Relaxed crystal structures

ScRu2NbTe2 (P-4m2), relaxed in r2SCAN:
{"group": "P-4m2", "cell": {"a": 4.399, "c": 6.206}, "sites": [["Nb", "1a", 0, 0, 0], ["Sc", "1c", 0.5, 0.5, 0.5], ["Te", "1b", 0.5, 0.5, 0], ["Te", "1d", 0, 0, 0.5], ["Ru", "2g", 0, 0.5, 0.2329]]}
